Relaxed structures: R-3m CuCrO2(11-20) on P63/mmc MoSe2(0001)

2 cells of CuCrO2(11-20) on 6 of MoSe2(0001), with [2-201] along [11-20]; the film is strained by +0.1% and −1.9% in the plane and +1.0% along its normal. The learned potential PET-MAD placed the film on the substrate, for up to three pairs of terminations. DFT then relaxed up to 6 Å on each side of the interface, with the rest of the substrate held and the rest of the film rigid, and the same atoms of each slab alone.

The interface (26 Cr, 26 Cu, 24 Mo, 52 O and 48 Se atoms), relaxed in r2SCAN+rVV10:
176
Lattice="-6.6199 0 0 1.655 -8.5995 0 0 0 57.6" pbc="T T F"
Se -3.305 -7.644 6.949
Se 0.005 -7.644 6.949
Se -4.96 -4.778 6.949
Se -1.65 -4.778 6.949
Se -3.305 -1.911 6.949
Se 0.005 -1.911 6.949
Mo -4.962 -6.689 8.604
Mo -1.652 -6.689 8.604
Mo -3.307 -3.823 8.604
Mo 0.003 -3.823 8.604
Mo -4.962 -0.956 8.604
Mo -1.652 -0.956 8.604
Se -3.308 -7.646 10.253
Se 0.002 -7.646 10.253
Se -4.962 -4.779 10.253
Se -1.653 -4.779 10.253
Se -3.307 -1.913 10.253
Se 0.002 -1.913 10.253
Se -4.965 -6.689 13.538
Se -1.655 -6.689 13.538
Se -3.31 -3.822 13.538
Se 0 -3.822 13.538
Se -4.965 -0.956 13.538
Se -1.655 -0.956 13.538
Mo -3.31 -7.644 15.197
Mo 0 -7.644 15.197
Mo -4.965 -4.777 15.197
Mo -1.655 -4.777 15.197
Mo -3.31 -1.911 15.197
Mo 0 -1.911 15.197
Se -4.965 -6.689 16.856
Se -1.655 -6.689 16.856
Se -3.31 -3.822 16.856
Se 0 -3.822 16.856
Se -4.965 -0.956 16.856
Se -1.655 -0.956 16.856
Se -3.31 -7.644 20.101
Se 0 -7.644 20.101
Se -4.965 -4.777 20.101
Se -1.655 -4.777 20.101
Se -3.31 -1.911 20.101
Se 0 -1.911 20.101
Mo -4.965 -6.689 21.76
Mo -1.655 -6.689 21.76
Mo -3.31 -3.822 21.76
Mo 0 -3.822 21.76
Mo -4.965 -0.956 21.76
Mo -1.655 -0.956 21.76
Se -3.31 -7.644 23.419
Se 0 -7.644 23.419
Se -4.965 -4.777 23.419
Se -1.655 -4.777 23.419
Se -3.31 -1.911 23.419
Se 0 -1.911 23.419
Se -5.067 -6.597 26.72
Se -1.776 -6.592 26.736
Se -3.423 -3.726 26.731
Se -0.116 -3.742 26.704
Se -5.083 -0.854 26.733
Se -1.796 -0.864 26.706
Mo -0.142 -1.825 28.348
Mo -0.106 -7.553 28.364
Mo -3.433 -7.543 28.401
Mo -5.082 -4.687 28.378
Mo -1.761 -4.676 28.383
Mo -3.433 -1.819 28.392
Se -5.091 -6.592 30.042
Se -1.738 -6.593 30.044
Se -0.108 -3.709 30.018
Se -5.135 -0.882 30.028
Se -1.775 -0.859 30.024
Se -3.428 -3.731 30.059
O -3.283 -6.576 32.748
Cr -1.569 -5.742 32.749
O 0.146 -4.885 32.71
O -0.704 -2.257 32.69
Cr -5.606 -1.393 32.752
O -3.894 -0.546 32.762
Cu -4.875 -5.721 32.856
Cu -2.302 -1.405 32.852
Cr -2.77 -7.859 34.101
O -1.044 -6.922 34.142
O -2.019 -4.502 34.123
Cr -0.287 -3.562 34.059
O -5.174 -2.621 34.138
O -6.151 -0.202 34.132
Cu 0.539 -7.863 34.162
Cu -3.597 -3.561 34.163
O -3.266 -6.643 35.639
Cu -4.849 -5.703 35.621
Cr -1.536 -5.703 35.645
O 0.188 -4.764 35.628
O -0.778 -2.349 35.618
Cr -5.674 -1.409 35.647
Cu -2.36 -1.408 35.618
O -3.944 -0.469 35.647
Cr -2.783 -7.852 37.117
Cu 0.528 -7.853 37.118
O -1.049 -6.916 37.119
O -2.031 -4.49 37.114
Cu -3.609 -3.554 37.119
Cr -0.3 -3.553 37.108
O -5.187 -2.619 37.12
O -6.17 -0.192 37.114
O -3.247 -6.598 38.603
Cu -4.852 -5.698 38.603
Cr -1.544 -5.702 38.602
O 0.159 -4.804 38.603
O -0.764 -2.298 38.603
Cr -5.681 -1.403 38.602
Cu -2.37 -1.398 38.603
O -3.978 -0.504 38.603
Cr -2.785 -7.852 40.101
Cu 0.527 -7.848 40.102
O -1.082 -6.954 40.102
O -2.006 -4.448 40.102
Cr -0.303 -3.553 40.101
Cu -3.611 -3.548 40.102
O -5.22 -2.654 40.102
O -6.143 -0.148 40.102
O -3.247 -6.598 41.6
Cu -4.852 -5.698 41.601
Cr -1.544 -5.702 41.6
O 0.159 -4.804 41.601
O -0.764 -2.298 41.6
Cr -5.681 -1.403 41.6
Cu -2.37 -1.398 41.601
O -3.978 -0.504 41.601
Cr -2.785 -7.852 43.099
Cu 0.527 -7.848 43.099
O -1.082 -6.954 43.099
O -2.006 -4.448 43.099
Cr -0.303 -3.553 43.099
Cu -3.611 -3.548 43.099
O -5.22 -2.654 43.099
O -6.143 -0.148 43.099
O -3.247 -6.598 44.598
Cu -4.852 -5.698 44.598
Cr -1.544 -5.702 44.598
O 0.159 -4.804 44.598
O -0.764 -2.298 44.598
Cr -5.681 -1.403 44.598
Cu -2.37 -1.398 44.598
O -3.978 -0.504 44.598
Cr -2.786 -7.851 46.109
Cu 0.525 -7.851 46.079
O -1.076 -6.932 46.075
O -2.013 -4.471 46.074
Cu -3.613 -3.551 46.079
Cr -0.304 -3.551 46.109
O -5.213 -2.632 46.075
O -6.15 -0.171 46.074
Cr -1.546 -5.701 47.546
Cr -5.683 -1.402 47.546
O -3.246 -6.622 47.593
Cu -4.854 -5.698 47.584
O 0.155 -4.781 47.593
O -0.764 -2.323 47.593
Cu -2.371 -1.398 47.584
O -3.983 -0.481 47.593
Cu 0.521 -7.854 48.969
O -1.084 -6.975 49.041
O -2.009 -4.429 49.038
Cu -3.616 -3.554 48.969
O -5.221 -2.675 49.041
O -6.146 -0.129 49.038
Cr -2.789 -7.851 49.187
Cr -0.306 -3.551 49.187
Cu -4.855 -5.697 50.45
Cr -1.545 -5.702 50.408
Cr -5.683 -1.403 50.408
Cu -2.372 -1.397 50.45
O -3.178 -6.498 50.594
O 0.084 -4.902 50.596
O -0.695 -2.198 50.594
O -4.053 -0.602 50.596

The strained slab of R-3m CuCrO2(11-20) alone (26 Cr, 26 Cu and 52 O atoms), relaxed in r2SCAN+rVV10:
104
Lattice="-6.6199 0 0 1.655 -8.5995 0 0 0 32" pbc="T T F"
O -3.27 -6.526 7.079
O 0.144 -4.842 7.079
O -0.787 -2.227 7.079
O -3.993 -0.542 7.079
Cu -4.873 -5.684 7.23
Cr -1.563 -5.684 7.2
Cr -5.7 -1.384 7.2
Cu -2.39 -1.384 7.23
Cr -2.804 -7.834 8.455
Cr -0.321 -3.534 8.455
Cu 0.506 -7.834 8.582
O -1.074 -6.901 8.552
O -2.052 -4.468 8.552
Cu -3.631 -3.534 8.581
O -5.211 -2.601 8.552
O -6.189 -0.168 8.552
O -3.289 -6.628 10.019
Cu -4.872 -5.684 10.005
O 0.164 -4.74 10.02
O -0.806 -2.328 10.019
Cu -2.39 -1.384 10.005
O -3.973 -0.44 10.02
Cr -1.562 -5.684 10.058
Cr -5.7 -1.384 10.058
Cr -2.803 -7.833 11.506
Cu 0.507 -7.834 11.516
O -1.07 -6.898 11.52
O -2.053 -4.47 11.52
Cu -3.63 -3.534 11.517
Cr -0.321 -3.534 11.505
O -5.208 -2.598 11.52
O -6.191 -0.17 11.52
O -3.264 -6.58 13.003
Cu -4.87 -5.679 13.003
Cr -1.561 -5.684 13.002
O 0.142 -4.786 13.003
O -0.782 -2.28 13.003
Cr -5.699 -1.384 13.002
Cu -2.387 -1.379 13.003
O -3.996 -0.486 13.003
Cr -2.803 -7.834 14.501
Cu 0.509 -7.829 14.502
O -1.1 -6.936 14.502
O -2.023 -4.43 14.502
Cu -3.628 -3.529 14.502
Cr -0.32 -3.534 14.501
O -5.237 -2.636 14.502
O -6.161 -0.13 14.502
O -3.264 -6.58 16
Cu -4.87 -5.679 16.001
Cr -1.561 -5.684 16
O 0.142 -4.786 16
O -0.782 -2.28 16
Cr -5.699 -1.384 16
Cu -2.387 -1.379 16.001
O -3.996 -0.486 16
Cr -2.803 -7.834 17.499
Cu 0.509 -7.829 17.499
O -1.1 -6.936 17.499
O -2.023 -4.43 17.499
Cu -3.628 -3.529 17.499
Cr -0.32 -3.534 17.499
O -5.237 -2.636 17.499
O -6.161 -0.13 17.499
O -3.264 -6.58 18.998
Cu -4.87 -5.679 18.998
Cr -1.561 -5.684 18.998
O 0.142 -4.786 18.998
O -0.782 -2.28 18.998
Cr -5.699 -1.384 18.998
Cu -2.387 -1.379 18.998
O -3.996 -0.486 18.998
Cr -2.804 -7.833 20.509
Cu 0.507 -7.833 20.479
O -1.093 -6.914 20.475
O -2.03 -4.453 20.474
Cu -3.63 -3.533 20.479
Cr -0.321 -3.533 20.509
O -5.231 -2.614 20.475
O -6.167 -0.153 20.474
Cr -1.563 -5.683 21.946
Cr -5.701 -1.383 21.946
O -3.264 -6.604 21.993
Cu -4.871 -5.68 21.984
O 0.137 -4.763 21.994
O -0.781 -2.304 21.993
Cu -2.389 -1.38 21.984
O -4 -0.463 21.994
Cu 0.504 -7.835 23.369
O -1.101 -6.957 23.441
O -2.026 -4.411 23.438
Cu -3.634 -3.536 23.369
O -5.239 -2.657 23.441
O -6.164 -0.111 23.438
Cr -2.806 -7.832 23.587
Cr -0.324 -3.533 23.587
Cu -4.872 -5.678 24.85
Cr -1.563 -5.684 24.808
Cr -5.7 -1.384 24.808
Cu -2.39 -1.379 24.85
O -3.195 -6.479 24.994
O 0.067 -4.884 24.996
O -0.713 -2.179 24.994
O -4.071 -0.584 24.996
